Relaxed crystal structures

Co2HfSn (Fm-3m), relaxed in PBE:
{"group": "Fm-3m", "cell": {"a": 6.26}, "sites": [["Co", "8c", 0.25, 0.25, 0.25], ["Hf", "4a", 0, 0, 0], ["Sn", "4b", 0.5, 0.5, 0.5]]}

Rh2MnSn (Fm-3m), relaxed in PBE:
{"group": "Fm-3m", "cell": {"a": 6.292}, "sites": [["Rh", "8c", 0.25, 0.25, 0.25], ["Mn", "4a", 0, 0, 0], ["Sn", "4b", 0.5, 0.5, 0.5]]}

MnAuSn (F-43m), relaxed in PBE:
{"group": "F-43m", "cell": {"a": 6.372}, "sites": [["Au", "4c", 0.25, 0.25, 0.25], ["Mn", "4a", 0, 0, 0], ["Sn", "4b", 0.5, 0.5, 0.5]]}

Co2FeSn (Fm-3m), relaxed in PBE:
{"group": "Fm-3m", "cell": {"a": 5.997}, "sites": [["Co", "8c", 0.25, 0.25, 0.25], ["Fe", "4a", 0, 0, 0], ["Sn", "4b", 0.5, 0.5, 0.5]]}

Mn2Co4SnSi (P4/mmm), relaxed in PBE:
{"group": "P4/mmm", "cell": {"a": 4.078, "c": 5.906}, "sites": [["Co", "4i", 0, 0.5, 0.2719], ["Mn", "1c", 0.5, 0.5, 0], ["Mn", "1b", 0, 0, 0.5], ["Sn", "1a", 0, 0, 0], ["Si", "1d", 0.5, 0.5, 0.5]]}

Mn2Co4SnSb (P4/mmm), relaxed in PBE:
{"group": "P4/mmm", "cell": {"a": 4.24, "c": 6.006}, "sites": [["Co", "4i", 0, 0.5, 0.2537], ["Mn", "1c", 0.5, 0.5, 0], ["Mn", "1b", 0, 0, 0.5], ["Sn", "1a", 0, 0, 0], ["Sb", "1d", 0.5, 0.5, 0.5]]}

LiMnPtSn (F-43m), relaxed in PBE:
{"group": "F-43m", "cell": {"a": 6.359}, "sites": [["Pt", "4c", 0.25, 0.25, 0.25], ["Li", "4d", 0.75, 0.75, 0.75], ["Mn", "4a", 0, 0, 0], ["Sn", "4b", 0.5, 0.5, 0.5]]}

LiMnNiSn (F-43m), relaxed in PBE:
{"group": "F-43m", "cell": {"a": 6.122}, "sites": [["Ni", "4c", 0.25, 0.25, 0.25], ["Li", "4d", 0.75, 0.75, 0.75], ["Mn", "4a", 0, 0, 0], ["Sn", "4b", 0.5, 0.5, 0.5]]}

LiMnNiSn (F-43m), relaxed in PBE:
{"group": "F-43m", "cell": {"a": 6.207}, "sites": [["Ni", "4c", 0.25, 0.25, 0.25], ["Mn", "4d", 0.75, 0.75, 0.75], ["Li", "4a", 0, 0, 0], ["Sn", "4b", 0.5, 0.5, 0.5]]}

LiMnPdSn (F-43m), relaxed in PBE:
{"group": "F-43m", "cell": {"a": 6.364}, "sites": [["Pd", "4c", 0.25, 0.25, 0.25], ["Li", "4d", 0.75, 0.75, 0.75], ["Mn", "4a", 0, 0, 0], ["Sn", "4b", 0.5, 0.5, 0.5]]}
